Relaxed surfaces of CaAs2O4 (P42/mbc)

Miller indices refer to the conventional cell with roughly a = 9.0 Å, c = 5.8 Å. A slab's termination, or an adsorbate's site, needn't be the most stable one. Unless it was free, the lattice is the bulk crystal's, which may come from another functional.

A (201) slab (24 As, 12 Ca and 48 O atoms), relaxed in r2SCAN with the first 36 atoms held:
84
Lattice="9.0201 0 0 0 14.9252 0 0 0 26.6378" pbc="T T F"
O 7.333 1.847 11.076
As 1.648 3.692 11.103
O 6.197 9.309 11.076
As 2.862 11.154 11.103
As 6.158 3.056 11.941
As 7.372 10.519 11.941
O 2.823 4.902 11.968
O 1.687 12.364 11.968
Ca 0 0.827 12.421
O 1.284 2.684 12.431
Ca 4.51 8.29 12.421
O 3.227 10.147 12.431
O 5.624 6.33 12.545
O 7.906 13.792 12.545
As 7.291 6.109 12.836
As 6.239 13.572 12.836
O 7.333 4.215 12.873
O 6.197 11.678 12.873
As 2.781 5.376 13.802
O 2.823 7.27 13.765
As 1.729 12.838 13.802
O 1.687 14.733 13.765
O 1.114 5.155 14.093
O 3.396 12.618 14.093
O 7.737 1.338 14.206
Ca 0 3.195 14.217
O 5.794 8.8 14.206
Ca 4.51 10.658 14.217
As 2.862 0.966 14.696
O 7.333 6.583 14.67
As 1.648 8.429 14.696
O 6.197 14.046 14.67
As 7.372 0.33 15.535
As 6.158 7.793 15.535
O 1.687 2.176 15.561
O 2.823 9.638 15.561
As 4.198 7.082 7.772
As 0.313 14.545 7.772
O 1.793 0.566 8.256
O 2.717 8.029 8.256
O 3.979 5.482 8.437
O 0.531 12.944 8.437
O 6.198 1.902 8.506
O 7.332 9.365 8.506
Ca 4.548 3.268 8.738
Ca 8.982 10.731 8.738
O 8.173 0.147 9.122
O 5.357 7.609 9.122
As 7.723 1.95 9.226
As 5.807 9.413 9.226
As 2.689 0.649 9.839
As 1.822 8.112 9.839
O 2.788 2.563 10.124
O 1.722 10.026 10.124
O 5.722 3.976 10.555
Ca 4.514 5.864 10.625
O 7.808 11.438 10.555
Ca 9.017 13.327 10.625
O 1.435 0.164 10.848
O 3.075 7.627 10.848
O 7.586 3.858 15.79
O 5.945 11.321 15.79
Ca 0.003 5.62 16.013
Ca 4.507 13.083 16.013
O 3.298 0.046 16.083
O 1.212 7.509 16.083
O 6.232 1.459 16.514
O 7.298 8.922 16.514
As 6.332 3.373 16.799
As 7.199 10.836 16.799
As 1.297 2.072 17.412
As 3.213 9.535 17.412
O 0.847 3.876 17.515
O 3.663 11.338 17.515
Ca 4.472 0.754 17.899
Ca 0.038 8.217 17.899
O 2.822 2.12 18.131
O 1.688 9.583 18.131
O 8.489 6.003 18.201
O 5.041 13.466 18.201
O 7.227 3.456 18.382
O 6.303 10.919 18.382
As 8.708 4.403 18.865
As 4.823 11.865 18.865

A (110) slab (16 As, 8 Ca and 32 O atoms), relaxed in r2SCAN with the first 16 atoms held:
56
Lattice="5.9455 0 0 0 12.7564 0 0 0 29.3829" pbc="T T F"
As 2.973 6.435 12.303
As 0 12.699 12.303
O 0 3.069 13.198
O 2.973 3.309 13.198
O 1.486 9.567 13.888
O 4.459 9.567 13.888
As 2.973 2.388 14.634
As 0 3.99 14.634
As 0 8.766 14.748
As 2.973 10.368 14.748
O 1.486 3.189 15.495
O 4.459 3.189 15.495
O 2.973 9.447 16.185
O 0 9.687 16.185
As 0 0.057 17.08
As 2.973 6.321 17.08
O 1.486 3.189 7.559
O 4.459 3.189 7.559
As 0 2.423 8.309
As 2.973 3.956 8.309
O 2.973 3.109 9.846
O 0 3.269 9.846
As 2.973 0.032 10.552
As 0 6.347 10.552
O 0 7.963 11.164
O 2.973 11.171 11.164
Ca 1.486 3.189 11.449
Ca 4.459 3.189 11.449
O 2.973 7.913 11.439
O 0 11.221 11.439
O 1.512 0.744 11.516
O 4.433 0.744 11.516
O 1.461 5.634 11.516
O 4.485 5.634 11.516
Ca 1.486 9.567 11.567
Ca 4.459 9.567 11.567
Ca 1.486 3.189 17.816
Ca 4.459 3.189 17.816
O 0 1.535 17.944
O 2.973 4.843 17.944
O 1.461 7.123 17.867
O 4.485 7.123 17.867
Ca 1.486 9.567 17.934
Ca 4.459 9.567 17.934
O 1.512 12.012 17.867
O 4.433 12.012 17.867
O 2.973 1.585 18.219
O 0 4.793 18.219
As 0 6.41 18.831
As 2.973 12.725 18.831
O 0 9.487 19.537
O 2.973 9.647 19.537
As 2.973 8.801 21.073
As 0 10.334 21.073
O 1.486 9.567 21.824
O 4.459 9.567 21.824

A (110) slab (24 As, 12 Ca and 48 O atoms), relaxed in r2SCAN with the first 24 atoms held:
84
Lattice="5.9455 0 0 0 12.7564 0 0 0 35.761" pbc="T T F"
O 1.486 3.189 15.495
O 4.459 3.189 15.495
O 2.973 9.447 16.185
O 0 9.687 16.185
As 0 0.057 17.08
As 2.973 6.321 17.08
O 2.973 1.494 17.761
O 0 4.884 17.761
Ca 1.486 3.189 17.881
Ca 4.459 3.189 17.881
O 1.486 7.181 17.881
O 4.459 7.181 17.881
Ca 1.486 9.567 17.881
Ca 4.459 9.567 17.881
O 1.486 11.953 17.881
O 4.459 11.953 17.881
O 0 1.494 18
O 2.973 4.884 18
As 2.973 0.057 18.681
As 0 6.321 18.681
O 0 9.447 19.576
O 2.973 9.687 19.576
O 1.486 3.189 20.266
O 4.459 3.189 20.266
O 1.486 3.189 7.552
O 4.459 3.189 7.552
As 0 2.431 8.312
As 2.973 3.948 8.312
O 2.973 3.085 9.839
O 0 3.293 9.839
As 2.973 0.025 10.513
As 0 6.353 10.513
O 0 7.963 11.152
O 2.973 11.171 11.152
Ca 1.486 3.189 11.448
Ca 4.459 3.189 11.448
O 2.973 7.918 11.414
O 0 11.216 11.414
O 1.512 0.744 11.468
O 4.433 0.744 11.468
O 1.461 5.635 11.468
O 4.485 5.635 11.468
Ca 1.486 9.567 11.546
Ca 4.459 9.567 11.546
As 2.973 6.426 12.259
As 0 12.708 12.259
O 0 3.032 13.19
O 2.973 3.346 13.19
O 1.486 9.567 13.89
O 4.459 9.567 13.89
As 2.973 2.407 14.607
As 0 3.971 14.607
As 0 8.764 14.757
As 2.973 10.37 14.757
As 2.973 8.764 21.004
As 0 10.37 21.004
As 0 2.407 21.154
As 2.973 3.971 21.154
O 1.486 9.567 21.871
O 4.459 9.567 21.871
O 2.973 3.032 22.571
O 0 3.346 22.571
As 0 6.426 23.502
As 2.973 12.708 23.502
Ca 1.486 9.567 24.215
Ca 4.459 9.567 24.215
O 1.461 0.744 24.293
O 4.485 0.744 24.293
Ca 1.486 3.189 24.313
Ca 4.459 3.189 24.313
O 1.512 5.635 24.293
O 4.433 5.635 24.293
O 0 7.918 24.347
O 2.973 11.216 24.347
O 2.973 7.963 24.609
O 0 11.171 24.609
As 0 0.025 25.248
As 2.973 6.353 25.248
O 0 3.085 25.922
O 2.973 3.293 25.922
As 2.973 2.431 27.45
As 0 3.948 27.45
O 1.486 3.189 28.209
O 4.459 3.189 28.209

A (001) slab (16 As, 8 Ca and 32 O atoms), relaxed in r2SCAN with the first 20 atoms held:
56
Lattice="9.0201 0 0 0 9.0201 0 0 0 26.9111" pbc="T T F"
Ca 4.51 0 11.969
O 6.197 1.687 11.969
O 1.687 2.823 11.969
Ca 0 4.51 11.969
O 7.333 6.197 11.969
O 2.823 7.333 11.969
O 3.396 1.284 13.456
As 1.729 1.648 13.456
As 6.239 2.862 13.456
O 7.906 3.227 13.456
O 1.114 5.794 13.456
As 2.781 6.158 13.456
As 7.291 7.372 13.456
O 5.624 7.737 13.456
Ca 4.51 0 14.942
O 6.197 1.687 14.942
O 1.687 2.823 14.942
Ca 0 4.51 14.942
O 7.333 6.197 14.942
O 2.823 7.333 14.942
O 2.98 0.706 7.487
O 7.49 3.804 7.487
As 1.525 0.573 8.315
As 6.035 3.937 8.315
Ca 4.655 0.255 8.814
Ca 0.145 4.255 8.814
O 6.04 2.218 9.215
O 1.53 2.292 9.215
O 6.676 5.309 9.453
O 2.166 8.221 9.453
O 1.098 5.811 10.275
O 5.608 7.719 10.275
As 7.294 1.692 10.449
As 2.784 2.818 10.449
O 3.59 1.324 10.486
O 8.1 3.186 10.486
As 5.785 6.082 10.841
As 1.275 7.448 10.841
As 7.745 1.572 16.07
As 3.235 2.938 16.07
O 0.92 5.834 16.425
O 5.43 7.696 16.425
As 6.236 6.202 16.462
As 1.726 7.328 16.462
O 3.412 1.301 16.636
O 7.922 3.209 16.636
O 6.854 0.799 17.458
O 2.344 3.711 17.458
O 7.49 6.728 17.696
O 2.98 6.803 17.696
Ca 8.875 4.765 18.097
Ca 4.365 8.765 18.097
As 2.985 5.083 18.596
As 7.495 8.447 18.596
O 1.53 5.216 19.424
O 6.04 8.315 19.424
